Relaxed surfaces of Au6Zn8Sn (R-3)

Miller indices refer to the conventional cell with roughly a = 7.7 Å, c = 16.4 Å. A slab's termination, or an adsorbate's site, needn't be the most stable one. Unless it was free, the lattice is the bulk crystal's, which may come from another functional.

A (12-32) slab (24 Au, 4 Sn and 32 Zn atoms), relaxed in RPBE with the first 25 atoms held:
60
Lattice="10.5354 0 0 -3.8945 11.2789 0 0 0 24.5214" pbc="T T F"
Zn 6.77 2.206 10.421
Au 1.483 2.392 10.39
Zn 2.819 9.078 10.637
Au 8.225 4.563 10.854
Zn 2.809 4.68 10.866
Au 8.036 0.088 11.237
Zn -0.978 11.25 11.224
Zn -0.988 6.852 11.453
Au 4.243 2.258 11.701
Zn 9.491 2.445 11.67
Au 0.406 9.147 11.871
Zn 5.77 9.047 12.001
Sn 5.725 4.651 12.261
Zn 5.681 0.255 12.52
Au 0.51 0.155 12.65
Au 7.208 7.043 12.821
Zn 1.96 6.857 12.852
Zn 1.903 2.45 13.068
Au 3.415 9.214 13.284
Zn -2.001 9.331 13.297
Zn 8.642 4.622 13.655
Au 3.226 4.739 13.668
Zn 8.632 0.224 13.884
Au -0.567 6.909 14.131
Zn 4.681 7.096 14.1
Sn 0.932 6.703 7.31
Zn 1.086 11.175 7.847
Au 6.282 2.221 7.859
Au 2.452 8.937 8.006
Zn 7.562 4.498 8.153
Zn 3.731 11.27 8.325
Au -1.419 11.204 8.612
Au -1.482 6.57 8.746
Zn -2.76 8.914 8.797
Zn 3.786 2.217 8.931
Zn 3.848 6.765 9.028
Zn -0.087 8.941 9.133
Sn 10.276 0.454 9.189
Au 5.086 4.523 9.325
Au 5.203 9.05 9.299
Zn 0.118 4.501 9.816
Zn 6.548 6.812 9.962
Au 1.426 6.789 10.25
Au -0.468 2.458 14.412
Zn 4.898 2.526 14.505
Zn 0.77 4.785 14.677
Au 6.178 0.301 15.232
Au 6.367 4.828 15.208
Sn 1.051 8.955 15.219
Zn 7.592 2.566 15.354
Zn 7.643 7.159 15.582
Zn 3.602 0.451 15.75
Au 2.369 2.772 15.69
Zn 0.903 0.599 15.974
Au -1.684 9.497 15.965
Zn 3.7 9.254 16.212
Zn 3.888 4.798 16.384
Au 8.863 0.332 16.457
Au 5.139 7.094 16.666
Zn 6.372 9.433 16.773

A (12-32) slab (24 Au, 4 Sn and 32 Zn atoms), relaxed in RPBE with the first 30 atoms held:
60
Lattice="10.5354 0 0 -3.8945 11.2789 0 0 0 24.5214" pbc="T T F"
Zn 6.372 9.433 6.498
Au 5.139 7.094 6.605
Au 8.863 0.332 6.815
Zn 3.888 4.798 6.888
Zn 3.7 9.254 7.059
Zn 0.903 0.599 7.297
Au -1.684 9.497 7.306
Zn 3.602 0.451 7.521
Au 2.369 2.772 7.582
Zn 7.643 7.159 7.689
Zn 7.592 2.566 7.917
Au 6.178 0.301 8.04
Au 6.367 4.828 8.063
Sn 1.051 8.955 8.052
Zn 0.77 4.785 8.595
Zn 4.898 2.526 8.766
Au -0.468 2.458 8.86
Au -0.567 6.909 9.14
Zn 4.681 7.096 9.171
Zn 8.632 0.224 9.387
Zn 8.642 4.622 9.616
Au 3.226 4.739 9.604
Au 3.415 9.214 9.987
Zn -2.001 9.331 9.974
Zn 1.903 2.45 10.203
Zn 1.96 6.857 10.42
Au 7.208 7.043 10.451
Au 0.51 0.155 10.621
Zn 5.681 0.255 10.751
Sn 5.725 4.651 11.011
Au 0.539 9.158 11.12
Zn 5.861 9.127 11.184
Au 4.269 2.277 11.442
Zn 9.625 2.414 11.56
Zn -0.945 11.25 11.654
Zn -1.002 7.026 11.816
Au 8.267 0.072 12.02
Au 8.291 4.562 12.258
Zn 6.862 2.214 12.483
Zn 2.822 4.554 12.473
Zn 2.846 9.134 12.561
Au 1.464 2.277 12.912
Au 1.471 6.743 12.996
Zn 6.582 6.77 13.28
Zn 0.146 4.464 13.366
Au 5.132 4.496 13.933
Zn -0.043 8.91 13.886
Au 5.243 9.005 13.907
Zn 3.892 6.738 14.145
Sn 10.307 0.402 14.191
Zn 3.849 2.167 14.193
Au -1.443 6.53 14.442
Zn -2.711 8.882 14.379
Au -1.349 11.146 14.373
Zn 3.76 11.195 14.873
Zn 7.642 4.444 14.979
Au 6.368 2.165 15.147
Au 2.46 8.881 15.162
Zn 1.126 11.138 15.207
Sn 0.892 6.735 15.94

A (12-32) slab with Cl added as an adsorbate (24 Au, 1 Cl, 4 Sn and 32 Zn atoms), relaxed in RPBE with the first 31 atoms held:
61
Lattice="10.5354 0 0 -3.8945 11.2789 0 0 0 24.5214" pbc="T T F"
Sn 0.932 6.703 6.06
Au 6.282 2.221 6.609
Zn 1.086 11.175 6.597
Au 2.452 8.937 6.756
Zn 7.562 4.498 6.903
Zn 3.731 11.27 7.075
Au -1.419 11.204 7.362
Au -1.482 6.57 7.496
Zn -2.76 8.914 7.547
Zn 3.786 2.217 7.681
Zn 3.848 6.765 7.778
Sn 10.276 0.454 7.939
Zn -0.087 8.941 7.883
Au 5.203 9.05 8.049
Au 5.086 4.523 8.075
Zn 0.118 4.501 8.566
Zn 6.548 6.812 8.712
Au 1.426 6.789 9
Au 1.483 2.392 9.14
Zn 6.77 2.206 9.171
Zn 2.819 9.078 9.387
Au 8.225 4.563 9.604
Zn 2.809 4.68 9.616
Au 8.036 0.088 9.987
Zn -0.978 11.25 9.974
Zn -0.988 6.852 10.203
Zn 9.491 2.445 10.42
Au 4.243 2.258 10.451
Au 0.406 9.147 10.621
Zn 5.77 9.047 10.751
Sn 5.725 4.651 11.011
Au 0.404 0.108 10.983
Zn 5.588 0.173 11.136
Au 7.184 7.014 11.483
Zn 1.848 6.929 11.645
Zn 1.802 2.346 11.695
Zn -2.049 9.346 11.726
Au 3.244 9.277 12.031
Au 3.152 4.767 12.284
Zn 8.715 0.282 12.483
Zn 4.593 7.093 12.476
Zn 8.679 4.701 12.621
Au -0.563 7.027 12.877
Au -0.403 2.535 13.186
Zn 4.958 2.543 13.253
Zn 0.803 4.918 13.629
Au 6.253 0.289 13.825
Zn 7.609 2.563 13.955
Au 6.291 4.77 14.051
Au 2.465 2.613 14.169
Sn 1.13 8.885 14.162
Zn 3.696 0.33 14.321
Zn 7.691 7.051 14.257
Au -1.665 9.428 14.471
Zn 0.973 0.516 14.559
Zn 3.745 4.948 14.933
Zn 3.789 9.312 14.854
Au 8.941 0.373 15.059
Au 5.194 7.156 15.125
Zn 6.43 9.449 15.345
Cl 1.669 5.298 16.021

A (12-32) slab with Cl added as an adsorbate (24 Au, 1 Cl, 4 Sn and 32 Zn atoms), relaxed in RPBE with the first 30 atoms held:
61
Lattice="10.5354 0 0 -3.8945 11.2789 0 0 0 24.5214" pbc="T T F"
Zn 6.372 9.433 6.498
Au 5.139 7.094 6.605
Au 8.863 0.332 6.815
Zn 3.888 4.798 6.888
Zn 3.7 9.254 7.059
Zn 0.903 0.599 7.297
Au -1.684 9.497 7.306
Zn 3.602 0.451 7.521
Au 2.369 2.772 7.582
Zn 7.643 7.159 7.689
Zn 7.592 2.566 7.917
Au 6.178 0.301 8.04
Au 6.367 4.828 8.063
Sn 1.051 8.955 8.052
Zn 0.77 4.785 8.595
Zn 4.898 2.526 8.766
Au -0.468 2.458 8.86
Au -0.567 6.909 9.14
Zn 4.681 7.096 9.171
Zn 8.632 0.224 9.387
Zn 8.642 4.622 9.616
Au 3.226 4.739 9.604
Au 3.415 9.214 9.987
Zn -2.001 9.331 9.974
Zn 1.903 2.45 10.203
Zn 1.96 6.857 10.42
Au 7.208 7.043 10.451
Au 0.51 0.155 10.621
Zn 5.681 0.255 10.751
Sn 5.725 4.651 11.011
Au 0.534 9.202 10.926
Zn 5.861 9.125 11.156
Au 4.263 2.281 11.473
Zn 9.601 2.378 11.574
Zn -0.906 6.862 11.701
Zn -0.961 11.236 11.78
Au 8.233 0.019 12.037
Au 8.312 4.557 12.305
Zn 6.869 2.201 12.484
Zn 2.769 8.952 12.487
Zn 2.779 4.388 12.815
Au 1.434 2.076 12.924
Au 1.334 6.568 13.134
Zn 6.509 6.708 13.322
Zn -0.078 8.998 13.414
Zn 0.098 4.234 13.623
Au 5.07 8.908 13.848
Au 5.201 4.41 14.043
Zn 3.823 6.602 14.03
Sn 10.207 0.367 14.296
Zn 3.757 2.089 14.268
Au -1.497 6.745 14.281
Zn -2.959 8.923 14.499
Au -1.415 11.045 14.62
Zn 3.612 11.031 14.792
Zn 7.722 4.272 14.915
Au 6.276 2.019 15.118
Au 2.197 8.725 15.054
Zn 1.047 11.101 15.491
Cl -0.763 3.899 16.018
Sn -0.427 8.608 16.239

A (12-32) slab with OH added as an adsorbate (24 Au, 1 H, 1 O, 4 Sn and 32 Zn atoms), relaxed in RPBE with the first 31 atoms held:
62
Lattice="10.5354 0 0 -3.8945 11.2789 0 0 0 24.5214" pbc="T T F"
Sn 0.932 6.703 6.06
Au 6.282 2.221 6.609
Zn 1.086 11.175 6.597
Au 2.452 8.937 6.756
Zn 7.562 4.498 6.903
Zn 3.731 11.27 7.075
Au -1.419 11.204 7.362
Au -1.482 6.57 7.496
Zn -2.76 8.914 7.547
Zn 3.786 2.217 7.681
Zn 3.848 6.765 7.778
Sn 10.276 0.454 7.939
Zn -0.087 8.941 7.883
Au 5.203 9.05 8.049
Au 5.086 4.523 8.075
Zn 0.118 4.501 8.566
Zn 6.548 6.812 8.712
Au 1.426 6.789 9
Au 1.483 2.392 9.14
Zn 6.77 2.206 9.171
Zn 2.819 9.078 9.387
Au 8.225 4.563 9.604
Zn 2.809 4.68 9.616
Au 8.036 0.088 9.987
Zn -0.978 11.25 9.974
Zn -0.988 6.852 10.203
Zn 9.491 2.445 10.42
Au 4.243 2.258 10.451
Au 0.406 9.147 10.621
Zn 5.77 9.047 10.751
Sn 5.725 4.651 11.011
Au 0.416 0.136 11.063
Zn 5.587 0.173 11.129
Au 7.185 7.01 11.475
Zn 1.705 2.556 11.664
Zn 1.84 6.938 11.651
Zn -2.051 9.329 11.688
Au 3.262 9.29 12.034
Au 3.156 4.79 12.286
Zn 8.665 0.364 12.475
Zn 4.603 7.103 12.495
Zn 8.611 4.759 12.706
Au -0.558 7.02 12.898
Zn 4.943 2.535 13.238
Au -0.454 2.636 13.224
Au 6.256 0.297 13.824
Zn 0.819 4.958 13.76
Zn 0.93 0.373 13.958
Zn 7.558 2.595 13.975
Au 2.456 2.536 14.116
Au 6.18 4.773 14.107
Sn 1.161 8.899 14.148
Zn 3.69 0.28 14.272
Zn 7.651 7.024 14.263
Au -1.659 9.38 14.422
Zn 3.789 9.367 14.918
Au 8.999 0.401 15.033
Zn 3.641 5.008 14.956
Au 5.154 7.186 15.167
Zn 6.448 9.462 15.301
O 1.763 5.274 15.568
H 1.605 6.156 15.95

A (12-32) slab with OH added as an adsorbate (24 Au, 1 H, 1 O, 4 Sn and 32 Zn atoms), relaxed in RPBE with the first 31 atoms held:
62
Lattice="10.5354 0 0 -3.8945 11.2789 0 0 0 24.5214" pbc="T T F"
Sn 0.932 6.703 6.06
Au 6.282 2.221 6.609
Zn 1.086 11.175 6.597
Au 2.452 8.937 6.756
Zn 7.562 4.498 6.903
Zn 3.731 11.27 7.075
Au -1.419 11.204 7.362
Au -1.482 6.57 7.496
Zn -2.76 8.914 7.547
Zn 3.786 2.217 7.681
Zn 3.848 6.765 7.778
Sn 10.276 0.454 7.939
Zn -0.087 8.941 7.883
Au 5.203 9.05 8.049
Au 5.086 4.523 8.075
Zn 0.118 4.501 8.566
Zn 6.548 6.812 8.712
Au 1.426 6.789 9
Au 1.483 2.392 9.14
Zn 6.77 2.206 9.171
Zn 2.819 9.078 9.387
Au 8.225 4.563 9.604
Zn 2.809 4.68 9.616
Au 8.036 0.088 9.987
Zn -0.978 11.25 9.974
Zn -0.988 6.852 10.203
Zn 9.491 2.445 10.42
Au 4.243 2.258 10.451
Au 0.406 9.147 10.621
Zn 5.77 9.047 10.751
Sn 5.725 4.651 11.011
Au 0.395 0.113 10.953
Zn 5.603 0.157 11.098
Au 7.2 7.028 11.477
Zn 1.882 6.983 11.639
Zn -2.035 9.366 11.726
Zn 1.873 2.249 11.761
Au 3.283 9.276 12.124
Au 3.192 4.823 12.257
Zn 8.729 4.644 12.441
Zn 8.715 0.211 12.512
Zn 4.649 7.128 12.563
Au -0.553 7.007 12.912
Au -0.427 2.448 13.16
Zn 4.926 2.57 13.21
Zn 0.778 4.829 13.326
Au 6.195 0.307 13.829
Au 6.451 4.812 13.923
Zn 7.608 2.527 13.974
Sn 1.028 9.061 13.982
Zn 7.701 7.177 14.234
Zn 3.608 0.514 14.344
Au 2.378 2.83 14.296
Au -1.713 9.571 14.48
Zn 0.913 0.633 14.673
Zn 3.937 4.808 14.968
Au 8.847 0.329 15.109
Au 5.245 7.069 15.218
Zn 6.405 9.439 15.381
Zn 3.835 9.277 15.566
O 2.014 8.596 15.996
H 1.557 9.096 16.696

A (12-32) slab with OH added as an adsorbate (24 Au, 1 H, 1 O, 4 Sn and 32 Zn atoms), relaxed in RPBE with the first 30 atoms held:
62
Lattice="10.5354 0 0 -3.8945 11.2789 0 0 0 24.5214" pbc="T T F"
Zn 6.372 9.433 6.498
Au 5.139 7.094 6.605
Au 8.863 0.332 6.815
Zn 3.888 4.798 6.888
Zn 3.7 9.254 7.059
Zn 0.903 0.599 7.297
Au -1.684 9.497 7.306
Zn 3.602 0.451 7.521
Au 2.369 2.772 7.582
Zn 7.643 7.159 7.689
Zn 7.592 2.566 7.917
Au 6.178 0.301 8.04
Au 6.367 4.828 8.063
Sn 1.051 8.955 8.052
Zn 0.77 4.785 8.595
Zn 4.898 2.526 8.766
Au -0.468 2.458 8.86
Au -0.567 6.909 9.14
Zn 4.681 7.096 9.171
Zn 8.632 0.224 9.387
Zn 8.642 4.622 9.616
Au 3.226 4.739 9.604
Au 3.415 9.214 9.987
Zn -2.001 9.331 9.974
Zn 1.903 2.45 10.203
Zn 1.96 6.857 10.42
Au 7.208 7.043 10.451
Au 0.51 0.155 10.621
Zn 5.681 0.255 10.751
Sn 5.725 4.651 11.011
Zn 5.851 9.133 11.14
Au 0.532 9.167 11.077
Au 4.272 2.283 11.443
Zn 9.609 2.434 11.554
Zn -0.939 11.264 11.629
Zn -0.934 6.951 11.737
Au 8.206 0.064 12.007
Au 8.319 4.594 12.278
Zn 6.873 2.244 12.49
Zn 2.788 9.007 12.532
Zn 2.876 4.49 12.646
Au 1.427 2.278 12.883
Au 1.392 6.576 13.07
Zn 6.526 6.76 13.297
Zn -0.047 8.978 13.746
Zn 0.054 4.299 13.792
Au 5.143 8.976 13.847
Sn 10.26 0.354 14.109
Au 5.272 4.491 14.074
Zn 3.869 6.666 14.064
Zn 3.79 2.244 14.213
Zn -2.798 8.989 14.224
Au -1.536 6.714 14.294
Au -1.36 11.195 14.355
Zn 7.814 4.264 14.95
Zn 3.736 11.129 14.916
Au 6.289 2.061 15.135
Au 2.428 8.81 15.133
Zn 1.082 11.058 15.218
O -0.874 3.797 15.578
H -0.777 2.852 15.802
Sn 0.658 6.885 15.981

A (12-32) slab with OH added as an adsorbate (24 Au, 1 H, 1 O, 4 Sn and 32 Zn atoms), relaxed in RPBE with the first 30 atoms held:
62
Lattice="10.5354 0 0 -3.8945 11.2789 0 0 0 24.5214" pbc="T T F"
Zn 6.372 9.433 6.498
Au 5.139 7.094 6.605
Au 8.863 0.332 6.815
Zn 3.888 4.798 6.888
Zn 3.7 9.254 7.059
Zn 0.903 0.599 7.297
Au -1.684 9.497 7.306
Zn 3.602 0.451 7.521
Au 2.369 2.772 7.582
Zn 7.643 7.159 7.689
Zn 7.592 2.566 7.917
Au 6.178 0.301 8.04
Au 6.367 4.828 8.063
Sn 1.051 8.955 8.052
Zn 0.77 4.785 8.595
Zn 4.898 2.526 8.766
Au -0.468 2.458 8.86
Au -0.567 6.909 9.14
Zn 4.681 7.096 9.171
Zn 8.632 0.224 9.387
Zn 8.642 4.622 9.616
Au 3.226 4.739 9.604
Au 3.415 9.214 9.987
Zn -2.001 9.331 9.974
Zn 1.903 2.45 10.203
Zn 1.96 6.857 10.42
Au 7.208 7.043 10.451
Au 0.51 0.155 10.621
Zn 5.681 0.255 10.751
Sn 5.725 4.651 11.011
Au 0.535 9.199 10.926
Zn 5.862 9.126 11.147
Au 4.263 2.284 11.475
Zn 9.61 2.379 11.58
Zn -0.887 6.844 11.7
Zn -0.958 11.227 11.784
Au 8.235 0.015 12.043
Au 8.314 4.561 12.286
Zn 6.873 2.198 12.497
Zn 2.761 8.922 12.485
Au 1.437 2.045 12.925
Zn 2.781 4.344 12.907
Au 1.326 6.515 13.166
Zn 6.515 6.685 13.339
Zn -0.063 8.983 13.414
Zn 0.084 4.177 13.694
Au 5.063 8.886 13.83
Zn 3.834 6.57 14.026
Au 5.24 4.384 14.066
Sn 10.203 0.364 14.318
Zn 3.776 2.05 14.259
Au -1.499 6.751 14.277
Zn -2.974 8.918 14.491
Au -1.411 11.018 14.627
Zn 3.612 10.996 14.789
Zn 7.776 4.191 14.906
Au 6.282 1.98 15.138
Au 2.201 8.686 15.058
O -0.879 3.812 15.502
Zn 1.051 11.063 15.502
H -0.565 4.396 16.214
Sn -0.426 8.585 16.242

A (12-32) slab (24 Au, 4 Sn and 32 Zn atoms), relaxed in RPBE with the first 31 atoms held:
60
Lattice="10.5354 0 0 -3.8945 11.2789 0 0 0 24.5214" pbc="T T F"
Sn 0.932 6.703 6.06
Au 6.282 2.221 6.609
Zn 1.086 11.175 6.597
Au 2.452 8.937 6.756
Zn 7.562 4.498 6.903
Zn 3.731 11.27 7.075
Au -1.419 11.204 7.362
Au -1.482 6.57 7.496
Zn -2.76 8.914 7.547
Zn 3.786 2.217 7.681
Zn 3.848 6.765 7.778
Sn 10.276 0.454 7.939
Zn -0.087 8.941 7.883
Au 5.203 9.05 8.049
Au 5.086 4.523 8.075
Zn 0.118 4.501 8.566
Zn 6.548 6.812 8.712
Au 1.426 6.789 9
Au 1.483 2.392 9.14
Zn 6.77 2.206 9.171
Zn 2.819 9.078 9.387
Au 8.225 4.563 9.604
Zn 2.809 4.68 9.616
Au 8.036 0.088 9.987
Zn -0.978 11.25 9.974
Zn -0.988 6.852 10.203
Zn 9.491 2.445 10.42
Au 4.243 2.258 10.451
Au 0.406 9.147 10.621
Zn 5.77 9.047 10.751
Sn 5.725 4.651 11.011
Au 0.398 0.108 10.966
Zn 5.594 0.172 11.134
Au 7.191 7.024 11.47
Zn 1.822 6.963 11.659
Zn -2.043 9.355 11.732
Zn 1.862 2.257 11.757
Au 3.229 9.279 12.052
Au 3.173 4.812 12.254
Zn 8.691 0.213 12.497
Zn 8.678 4.64 12.475
Zn 4.609 7.119 12.481
Au -0.605 7.003 12.913
Au -0.45 2.451 13.149
Zn 4.895 2.539 13.22
Zn 0.758 4.824 13.323
Au 6.162 0.278 13.857
Zn 7.574 2.515 13.963
Au 6.382 4.784 13.963
Sn 1.063 8.909 14.147
Zn 7.611 7.135 14.242
Zn 3.594 0.437 14.321
Au 2.358 2.784 14.289
Au -1.711 9.491 14.481
Zn 0.927 0.583 14.626
Zn 3.712 9.27 14.909
Zn 3.858 4.783 14.986
Au 8.875 0.331 15.074
Au 5.093 7.079 15.147
Zn 6.358 9.408 15.313
